Relaxed structures: BeCuAgGeS4

In BeCuAgGeS4, every Cu atom was replaced by Li or Au. Each began in the structure of BeCuAgGeS4, and the atoms and the lattice relaxed within its symmetry.

BeCuAgGeS4 (I-4), relaxed in HSE06 (our DFT code):
{"group": "I-4", "cell": {"a": 5.1, "c": 11.451}, "sites": [["Ag", "2d", 0, 0.5, 0.75], ["Be", "2a", 0, 0, 0], ["Cu", "2c", 0, 0.5, 0.25], ["Ge", "2b", 0, 0, 0.5], ["S", "8g", 0.2268, 0.7441, 0.1093]]}

BeCuAgGeS4 (I-4), relaxed in SG4 (VASP):
{"group": "I-4", "cell": {"a": 5.074, "c": 11.134}, "sites": [["Ag", "2d", 0, 0.5, 0.75], ["Be", "2a", 0, 0, 0], ["Cu", "2c", 0, 0.5, 0.25], ["Ge", "2b", 0, 0, 0.5], ["S", "8g", 0.2229, 0.7451, 0.1127]]}

BeCuAgGeS4 (I-4), relaxed in LDA (GPAW):
{"group": "I-4", "cell": {"a": 5.068, "c": 10.954}, "sites": [["Ag", "2d", 0, 0.5, 0.75], ["Be", "2a", 0, 0, 0], ["Cu", "2c", 0, 0.5, 0.25], ["Ge", "2b", 0, 0, 0.5], ["S", "8g", 0.2225, 0.7459, 0.1141]]}

BeCuAgGeS4 (I-4), relaxed in CAM-B3LYP+SOC (our DFT code):
{"group": "I-4", "cell": {"a": 5.125, "c": 11.522}, "sites": [["Ag", "2d", 0, 0.5, 0.75], ["Be", "2a", 0, 0, 0], ["Cu", "2c", 0, 0.5, 0.25], ["Ge", "2b", 0, 0, 0.5], ["S", "8g", 0.2284, 0.7435, 0.1082]]}

BeLiAgGeS4 (I-4), relaxed in PBEsol (our DFT code):
{"group": "I-4", "cell": {"a": 5.027, "c": 11.723}, "sites": [["Ag", "2d", 0, 0.5, 0.75], ["Be", "2a", 0, 0, 0], ["Ge", "2b", 0, 0, 0.5], ["Li", "2c", 0, 0.5, 0.25], ["S", "8g", 0.231, 0.7519, 0.1085]]}

BeLiAgGeS4 (I-4), relaxed in r2SCAN (our DFT code):
{"group": "I-4", "cell": {"a": 5.063, "c": 11.85}, "sites": [["Ag", "2d", 0, 0.5, 0.75], ["Be", "2a", 0, 0, 0], ["Ge", "2b", 0, 0, 0.5], ["Li", "2c", 0, 0.5, 0.25], ["S", "8g", 0.2325, 0.7491, 0.1069]]}

BeLiAgGeS4 (I-4), relaxed in LDA (GPAW):
{"group": "I-4", "cell": {"a": 4.989, "c": 11.579}, "sites": [["Ag", "2d", 0, 0.5, 0.75], ["Be", "2a", 0, 0, 0], ["Ge", "2b", 0, 0, 0.5], ["Li", "2c", 0, 0.5, 0.25], ["S", "8g", 0.2303, 0.7525, 0.1094]]}

BeLiAgGeS4 (I-4), relaxed in CAM-B3LYP+SOC (our DFT code):
{"group": "I-4", "cell": {"a": 5.088, "c": 11.869}, "sites": [["Ag", "2d", 0, 0.5, 0.75], ["Be", "2a", 0, 0, 0], ["Ge", "2b", 0, 0, 0.5], ["Li", "2c", 0, 0.5, 0.25], ["S", "8g", 0.2322, 0.7469, 0.1058]]}

BeAgAuGeS4 (I-4), unstable to distortion according to a learned potential, relaxed in PBEsol (our DFT code):
{"group": "I-4", "cell": {"a": 5.065, "c": 11.925}, "sites": [["Ag", "2d", 0, 0.5, 0.75], ["Au", "2c", 0, 0.5, 0.25], ["Be", "2a", 0, 0, 0], ["Ge", "2b", 0, 0, 0.5], ["S", "8g", 0.2366, 0.7592, 0.1061]]}

BeAgAuGeS4 (I-4), unstable to distortion according to a learned potential, relaxed in r2SCAN (our DFT code):
{"group": "I-4", "cell": {"a": 5.069, "c": 12.198}, "sites": [["Ag", "2d", 0, 0.5, 0.75], ["Au", "2c", 0, 0.5, 0.25], ["Be", "2a", 0, 0, 0], ["Ge", "2b", 0, 0, 0.5], ["S", "8g", 0.2381, 0.7566, 0.1038]]}

BeAgAuGeS4 (I-4), unstable to distortion according to a learned potential, relaxed in SG4 (VASP):
{"group": "I-4", "cell": {"a": 5.033, "c": 11.97}, "sites": [["Ag", "2d", 0, 0.5, 0.75], ["Au", "2c", 0, 0.5, 0.25], ["Be", "2a", 0, 0, 0], ["Ge", "2b", 0, 0, 0.5], ["S", "8g", 0.2364, 0.7589, 0.1056]]}

BeAgAuGeS4 (I-4), unstable to distortion according to a learned potential, relaxed in LDA (GPAW):
{"group": "I-4", "cell": {"a": 5.035, "c": 11.8}, "sites": [["Ag", "2d", 0, 0.5, 0.75], ["Au", "2c", 0, 0.5, 0.25], ["Be", "2a", 0, 0, 0], ["Ge", "2b", 0, 0, 0.5], ["S", "8g", 0.2377, 0.7613, 0.1065]]}

BeAgAuGeS4 (I-4), unstable to distortion according to a learned potential, relaxed in CAM-B3LYP+SOC (our DFT code):
{"group": "I-4", "cell": {"a": 5.111, "c": 12.237}, "sites": [["Ag", "2d", 0, 0.5, 0.75], ["Au", "2c", 0, 0.5, 0.25], ["Be", "2a", 0, 0, 0], ["Ge", "2b", 0, 0, 0.5], ["S", "8g", 0.2392, 0.755, 0.102]]}
